Relaxed structures: P63/mmc K3As(10-10) on F-43m InP(110)

2 cells of K3As(10-10) on 5 of InP(110), with [1-210] along [001]; the film is strained by +2.3% and +2.3% in the plane and −1.2% along its normal. The learned potential PET-MAD placed the film on the substrate, for up to three pairs of terminations. DFT then relaxed up to 6 Å on each side of the interface, with the rest of the substrate held and the rest of the film rigid, and the same atoms of each slab alone.

The interface (20 As, 55 In, 60 K and 55 P atoms), relaxed in r2SCAN+rVV10:
190
Lattice="0 5.886 0 -20.8102 0 0 0 0 60.48" pbc="T T F"
P -18.731 4.235 6.686
P -14.569 4.235 6.686
P -10.407 4.235 6.686
P -6.245 4.235 6.686
P -2.083 4.235 6.686
In -16.651 5.468 7.347
In -12.489 5.468 7.347
In -8.327 5.468 7.347
In -4.165 5.468 7.347
In -0.003 5.468 7.347
In -18.727 2.93 8.906
In -14.565 2.93 8.906
In -10.403 2.93 8.906
In -6.24 2.93 8.906
In -2.079 2.93 8.906
P -16.646 1.466 9.006
P -12.484 1.466 9.006
P -8.322 1.466 9.006
P -4.16 1.466 9.006
P 0.002 1.466 9.006
P -18.728 4.383 11.04
P -14.566 4.383 11.04
P -10.404 4.383 11.04
P -6.242 4.383 11.04
P -2.08 4.383 11.04
In -16.646 5.865 11.1
In -12.484 5.865 11.1
In -8.322 5.865 11.1
In -4.16 5.865 11.1
In 0.002 5.865 11.1
P -16.648 1.472 13.146
P -12.486 1.472 13.146
P -8.324 1.472 13.146
P -4.162 1.472 13.146
P 0 1.472 13.146
In -18.729 2.943 13.146
In -14.567 2.943 13.146
In -10.405 2.943 13.146
In -6.243 2.943 13.146
In -2.081 2.943 13.146
In -16.648 0 15.227
In -12.486 0 15.227
In -8.324 0 15.227
In -4.162 0 15.227
In 0 0 15.227
P -18.729 4.415 15.227
P -14.567 4.415 15.227
P -10.405 4.415 15.227
P -6.243 4.415 15.227
P -2.081 4.415 15.227
P -16.648 1.472 17.308
P -12.486 1.472 17.308
P -8.324 1.472 17.308
P -4.162 1.472 17.308
P 0 1.472 17.308
In -18.729 2.943 17.308
In -14.567 2.943 17.308
In -10.405 2.943 17.308
In -6.243 2.943 17.308
In -2.081 2.943 17.308
In -16.648 0 19.389
In -12.486 0 19.389
In -8.324 0 19.389
In -4.162 0 19.389
In 0 0 19.389
P -18.729 4.415 19.389
P -14.567 4.415 19.389
P -10.405 4.415 19.389
P -6.243 4.415 19.389
P -2.081 4.415 19.389
P -16.648 1.472 21.47
P -12.486 1.472 21.47
P -8.324 1.472 21.47
P -4.162 1.472 21.47
P 0 1.472 21.47
In -18.729 2.943 21.47
In -14.567 2.943 21.47
In -10.405 2.943 21.47
In -6.243 2.943 21.47
In -2.081 2.943 21.47
P -18.733 4.394 23.541
P -14.528 4.412 23.539
P -2.128 4.419 23.539
In -16.639 5.825 23.457
In -0.016 5.829 23.459
In -8.326 5.855 23.529
In -12.463 0.043 23.626
In -4.194 0.051 23.63
P -10.426 4.385 23.586
P -6.227 4.387 23.588
P -16.631 1.528 25.447
P -0.029 1.545 25.443
P -8.328 1.557 25.55
In -18.731 2.922 25.637
In -14.498 2.935 25.622
In -2.16 2.957 25.632
In -10.493 2.94 25.73
In -6.175 2.966 25.749
P -12.515 1.362 25.86
P -4.15 1.39 25.855
In -16.664 5.531 27.019
In -20.794 5.553 27.019
In -8.344 5.546 27.157
P -14.784 4.155 27.805
P -1.884 4.207 27.8
P -18.736 4.345 27.784
P -10.411 4.34 27.855
P -6.265 4.362 27.884
In -12.698 5.646 28.036
In -3.974 5.704 28.028
K -12.561 2.745 29.433
K -4.057 2.838 29.443
K -20.62 4.747 30.457
K -16.848 4.726 30.454
K -6.756 0.011 30.698
As -3.512 0.01 30.752
As -13.171 5.801 30.756
K -9.917 5.248 30.877
K -15.428 2.118 32.27
K -1.264 2.155 32.288
As -18.747 2.546 32.525
As -8.364 2.493 32.635
K -5.064 2.716 32.618
K -11.655 2.422 32.662
K -13.571 5.375 33.987
K -18.756 5.471 34.007
K -3.154 5.455 33.991
K -8.307 5.437 34.149
K -20.512 2.502 35.71
K -17.003 2.488 35.709
As -13.554 2.495 35.663
K -10.107 2.502 35.71
K -6.598 2.488 35.709
As -3.149 2.495 35.663
K -15.312 5.448 37.344
K -11.802 5.425 37.345
K -4.907 5.448 37.344
K -1.397 5.425 37.345
As -18.758 5.44 37.392
As -8.353 5.44 37.392
K -18.766 2.498 39.008
K -13.558 2.493 38.972
K -8.361 2.498 39.008
K -3.153 2.493 38.972
K -20.512 5.445 40.636
K -17.003 5.431 40.635
As -13.554 5.438 40.589
K -10.107 5.445 40.636
K -6.598 5.431 40.635
As -3.149 5.438 40.589
As -18.758 2.497 42.318
K -15.312 2.505 42.27
K -11.802 2.482 42.27
As -8.353 2.497 42.318
K -4.907 2.505 42.27
K -1.397 2.482 42.27
K -18.766 5.441 43.934
K -13.558 5.436 43.898
K -8.361 5.441 43.934
K -3.153 5.436 43.898
As -13.554 2.495 45.515
As -3.149 2.495 45.515
K -20.512 2.502 45.562
K -17.003 2.488 45.561
K -10.107 2.502 45.562
K -6.598 2.488 45.561
As -18.758 5.44 47.243
K -15.312 5.448 47.196
K -11.802 5.425 47.196
As -8.353 5.44 47.243
K -4.907 5.448 47.196
K -1.397 5.425 47.196
K -18.763 2.5 48.777
K -8.358 2.5 48.777
K -13.559 2.489 48.877
K -3.154 2.489 48.877
K -20.512 5.445 50.446
K -17.005 5.442 50.435
K -10.107 5.445 50.446
K -6.6 5.442 50.435
As -13.559 5.431 50.553
As -3.154 5.431 50.553
As -18.758 2.506 52.036
As -8.352 2.506 52.036
K -15.409 2.506 52.183
K -11.704 2.498 52.185
K -5.004 2.506 52.183
K -1.299 2.498 52.185
K -18.737 5.451 53.804
K -8.332 5.451 53.804

The strained slab of P63/mmc K3As(10-10) alone (20 As and 60 K atoms), relaxed in r2SCAN+rVV10:
80
Lattice="0 5.886 0 -20.8102 0 0 0 0 38.4" pbc="T T F"
K -13.552 2.509 6.854
K -3.143 2.543 6.852
K -10.219 5.438 8.455
K -20.616 5.486 8.455
K -16.908 5.452 8.472
K -6.503 5.488 8.461
As -13.563 5.459 8.611
As -3.155 5.476 8.607
As -18.762 2.503 10.112
As -8.36 2.505 10.108
K -15.309 2.508 10.21
K -11.801 2.492 10.224
K -4.911 2.538 10.209
K -1.397 2.523 10.218
K -18.781 5.449 11.774
K -8.375 5.449 11.767
K -13.594 5.449 11.874
K -3.177 5.467 11.87
As -13.561 2.511 13.408
As -3.156 2.511 13.408
K -20.519 2.518 13.454
K -17.011 2.504 13.453
K -10.114 2.518 13.454
K -6.606 2.504 13.453
K -11.809 5.441 15.089
K -1.404 5.441 15.089
As -18.765 5.456 15.136
K -15.319 5.464 15.088
As -8.36 5.456 15.136
K -4.914 5.464 15.088
K -13.565 2.509 16.716
K -3.16 2.509 16.716
K -18.773 2.514 16.752
K -8.368 2.514 16.752
As -13.561 5.454 18.334
As -3.156 5.454 18.334
K -17.011 5.447 18.379
K -6.606 5.447 18.379
K -20.519 5.462 18.38
K -10.114 5.462 18.38
K -15.319 2.521 20.014
K -11.809 2.498 20.015
K -4.914 2.521 20.014
K -1.404 2.498 20.015
As -18.765 2.513 20.062
As -8.36 2.513 20.062
K -13.565 5.452 21.642
K -3.16 5.452 21.642
K -18.773 5.457 21.678
K -8.368 5.457 21.678
K -20.519 2.518 23.306
K -17.011 2.504 23.305
As -13.561 2.511 23.259
K -10.114 2.518 23.306
K -6.606 2.504 23.305
As -3.156 2.511 23.259
K -11.809 5.441 24.941
K -1.404 5.441 24.941
K -15.319 5.464 24.94
K -4.914 5.464 24.94
As -18.765 5.456 24.988
As -8.36 5.456 24.988
K -18.771 2.517 26.521
K -8.366 2.517 26.521
K -13.567 2.505 26.621
K -3.162 2.505 26.621
K -20.52 5.461 28.19
K -17.012 5.459 28.18
K -10.115 5.461 28.19
K -6.607 5.459 28.18
As -13.567 5.447 28.297
As -3.162 5.447 28.297
As -18.765 2.522 29.78
As -8.36 2.522 29.78
K -15.416 2.522 29.927
K -11.711 2.514 29.929
K -5.011 2.522 29.927
K -1.306 2.514 29.929
K -18.744 5.467 31.548
K -8.339 5.467 31.548
